Relaxed crystal structures

Cu2VS2 (P63/mmc), relaxed in r2SCAN+rVV10:
{"group": "P6_3/mmc", "cell": {"a": 3.167, "c": 16.052}, "sites": [["Cu", "4f", "1/3", "2/3", 0.0536], ["V", "2c", "1/3", "2/3", 0.25], ["S", "4f", "1/3", "2/3", 0.6568]]}

Cu2VS2 (P-3m1), relaxed in r2SCAN+rVV10:
{"group": "P-3m1", "cell": {"a": 3.717, "c": 6.159}, "sites": [["V", "1a", 0, 0, 0], ["S", "2d", "1/3", "2/3", 0.2285], ["Cu", "2d", "1/3", "2/3", 0.6135]]}

Cu2VS2 (P2/m), relaxed in r2SCAN+rVV10:
{"group": "P2/m", "cell": {"a": 5.357, "b": 5.596, "c": 5.456, "beta": 91.23}, "sites": [["Cu", "2i", 0, 0.224, 0], ["Cu", "2l", 0.5, 0.2668, 0.5], ["V", "2j", 0.5, 0.2547, 0], ["S", "2m", 0.2641, 0, 0.7425], ["S", "2n", 0.2439, 0.5, 0.2369]]}

Cu2VS2 (P-1), relaxed in r2SCAN+rVV10:
{"group": "P-1", "cell": {"a": 6.846, "b": 6.859, "c": 14.624, "alpha": 89.9, "beta": 89.6, "gamma": 61.12}, "sites": [["Cu", "2i", 0.0291, 0.1993, 0.0694], ["Cu", "2i", 0.0868, 0.3845, 0.9309], ["Cu", "2i", 0.2027, 0.7625, 0.0672], ["Cu", "2i", 0.2281, 0.9723, 0.9365], ["Cu", "2i", 0.3243, 0.3239, 0.4656], ["Cu", "2i", 0.3371, 0.3307, 0.0573], ["Cu", "2i", 0.3812, 0.5308, 0.9258], ["Cu", "2i", 0.4679, 0.9129, 0.0725], ["V", "2i", 0.0095, 0.015, 0.7012], ["V", "2i", 0.0223, 0.5146, 0.3042], ["V", "2i", 0.4837, 0.9824, 0.694], ["V", "2i", 0.4939, 0.4842, 0.3037], ["S", "2i", 0.1573, 0.6673, 0.7924], ["S", "2i", 0.1649, 0.1656, 0.384], ["S", "2i", 0.1695, 0.1674, 0.799], ["S", "2i", 0.174, 0.6736, 0.4009], ["S", "2i", 0.3228, 0.8328, 0.5982], ["S", "2i", 0.3285, 0.3323, 0.6158], ["S", "2i", 0.3393, 0.3288, 0.2068], ["S", "2i", 0.3391, 0.8251, 0.2068]]}

Cu2VS2 (P1), relaxed in r2SCAN+rVV10:
{"group": "P1", "cell": {"a": 6.757, "b": 6.773, "c": 21.228, "alpha": 86.66, "beta": 83.66, "gamma": 60.4}, "sites": [["Cu", "1a", 0, 0, 0], ["Cu", "1a", 0.0012, 0.022, 0.1315], ["Cu", "1a", 0.0727, 0.1949, 0.906], ["Cu", "1a", 0.1469, 0.5714, 0.9975], ["Cu", "1a", 0.2155, 0.741, 0.7734], ["Cu", "1a", 0.2193, 0.7666, 0.9036], ["Cu", "1a", 0.2827, 0.1442, 0.0051], ["Cu", "1a", 0.3459, 0.3768, 0.0998], ["Cu", "1a", 0.3627, 0.3338, 0.9041], ["Cu", "1a", 0.4263, 0.7109, 0.0063], ["Cu", "1a", 0.4912, 0.9113, 0.9113], ["Cu", "1a", 0.5085, 0.7087, 0.2004], ["Cu", "1a", 0.5153, 0.079, 0.8085], ["Cu", "1a", 0.5777, 0.2772, 0.9955], ["Cu", "1a", 0.6419, 0.4887, 0.9083], ["Cu", "1a", 0.7043, 0.686, 0.0952], ["Cu", "1a", 0.7052, 0.0623, 0.703], ["Cu", "1a", 0.7287, 0.8549, 0.9925], ["Cu", "1a", 0.7933, 0.0553, 0.8971], ["Cu", "1a", 0.8572, 0.4321, 0.9997], ["Cu", "1a", 0.8707, 0.3898, 0.8037], ["Cu", "1a", 0.9366, 0.6221, 0.8987], ["V", "1a", 0.0823, 0.3891, 0.5875], ["V", "1a", 0.0847, 0.8543, 0.5913], ["V", "1a", 0.1115, 0.8816, 0.4529], ["V", "1a", 0.1314, 0.3835, 0.3168], ["V", "1a", 0.1456, 0.884, 0.3116], ["V", "1a", 0.5331, 0.396, 0.5946], ["V", "1a", 0.5371, 0.8681, 0.5953], ["V", "1a", 0.5965, 0.8768, 0.4533], ["V", "1a", 0.6225, 0.3611, 0.4519], ["V", "1a", 0.6842, 0.8784, 0.3092], ["V", "1a", 0.6877, 0.352, 0.3109], ["S", "1a", 0.0366, 0.3375, 0.0929], ["S", "1a", 0.1815, 0.4254, 0.8112], ["S", "1a", 0.2525, 0.0456, 0.5223], ["S", "1a", 0.2615, 0.5382, 0.5161], ["S", "1a", 0.3478, 0.5295, 0.2584], ["S", "1a", 0.3512, 0.702, 0.1118], ["S", "1a", 0.3522, 0.0482, 0.2513], ["S", "1a", 0.3561, 0.7084, 0.6653], ["S", "1a", 0.3663, 0.206, 0.6598], ["S", "1a", 0.472, 0.2047, 0.3815], ["S", "1a", 0.4744, 0.7043, 0.3817], ["S", "1a", 0.5155, 0.731, 0.8185], ["S", "1a", 0.7022, 0.0351, 0.0855], ["S", "1a", 0.7483, 0.0359, 0.5226], ["S", "1a", 0.7479, 0.5433, 0.5223], ["S", "1a", 0.852, 0.5429, 0.244], ["S", "1a", 0.864, 0.7081, 0.6556], ["S", "1a", 0.8667, 0.038, 0.2399], ["S", "1a", 0.8666, 0.0644, 0.7911], ["S", "1a", 0.8803, 0.2175, 0.6421], ["S", "1a", 0.9639, 0.7114, 0.3861], ["S", "1a", 0.9721, 0.2078, 0.3854]]}

Cu2VS2 (C2/m), relaxed in r2SCAN+rVV10:
{"group": "C2/m", "cell": {"a": 59.752, "b": 3.362, "c": 5.823, "beta": 94.73}, "sites": [["Cu", "4i", 0.0075, 0, 0.3057], ["Cu", "4i", 0.1139, 0, 0.7706], ["Cu", "4i", 0.217, 0, 0.0249], ["Cu", "4i", 0.2363, 0, 0.437], ["Cu", "4i", 0.2543, 0, 0.8546], ["Cu", "4i", 0.2754, 0, 0.2756], ["Cu", "4i", 0.2935, 0, 0.6828], ["Cu", "4i", 0.3867, 0, 0.7754], ["V", "4i", 0.0535, 0, 0.3679], ["V", "4i", 0.1604, 0, 0.754], ["V", "4i", 0.3409, 0, 0.6843], ["V", "4i", 0.4467, 0, 0.1341], ["S", "4i", 0.0293, 0, 0.6852], ["S", "4i", 0.0773, 0, 0.7212], ["S", "4i", 0.1329, 0, 0.4353], ["S", "4i", 0.1811, 0, 0.1327], ["S", "4i", 0.3143, 0, 0.357], ["S", "4i", 0.3628, 0, 0.0658], ["S", "4i", 0.423, 0, 0.7813], ["S", "4i", 0.4712, 0, 0.8277]]}
